Relaxed point defects in HgIn2Se4 (Fd-3m)

Each is one defect in a periodic cell, named by the atoms that it adds and removes. Nearby atoms may have rearranged, and its site needn't be the most stable one. Unless it was free, the lattice is the bulk crystal's, which may come from another functional.

One In vacancy (Hg8In15Se32), relaxed in r2SCAN+rVV10:
55
Lattice="0 0 11.4122 0 -11.4122 0 11.4122 0 0" pbc="T T T"
In 5.683 -11.407 0.023
Se 8.438 -11.353 0.014
In 11.402 -5.706 0.01
In 2.827 -2.905 0.001
Se 8.632 -5.834 0.08
Se 0.083 -2.967 0.11
Se 5.806 -8.634 0.234
Se 2.751 -5.629 0.266
Hg 1.565 -9.837 1.494
Hg 6.905 -4.224 1.535
Se 5.831 -11.367 2.746
Se 8.567 -8.75 2.7
Se 11.333 -5.577 2.78
Se 2.788 -2.966 2.788
Se 8.712 -2.662 2.845
In 8.64 0 2.772
In 0.053 -2.799 2.88
In 5.877 -8.677 3.036
Se 3.107 -8.319 3.044
Se 11.398 -0.059 2.974
In 2.514 -5.668 3.089
Se 6.233 -5.781 3.516
Hg 4.291 -1.318 4.45
Hg 9.877 -7.187 4.507
Se 7.896 -5.63 5.18
In 8.376 -2.735 5.535
Se 11.178 -2.777 5.606
Se 8.666 -0.044 5.581
Se 5.652 -8.401 5.689
Se 3.171 -5.711 5.658
In 11.389 -0.005 5.729
Se 0.151 -8.616 5.837
Se 5.723 -3.011 5.76
Se 2.696 -11.208 5.863
In 2.968 -8.423 5.86
Hg 1.33 -4.47 6.972
Hg 6.962 -10.094 7.121
Se 5.754 -5.701 8.241
Se 8.368 -3.093 8.306
In 5.552 -2.989 8.444
Se 0.056 -11.285 8.468
Se 2.749 -8.629 8.57
In 11.411 -8.507 8.585
Se 8.624 -8.446 8.624
In 2.801 0 8.611
Se 11.146 -5.783 8.662
Se 2.842 -2.783 8.663
Se 5.549 -0.204 8.716
In 8.323 -5.743 8.898
Hg 9.918 -1.574 9.847
Hg 4.44 -6.942 10.082
Se 11.302 -8.445 11.33
Se 5.575 -2.796 11.261
In 8.533 -8.613 11.359
Se 2.944 -0.127 11.356
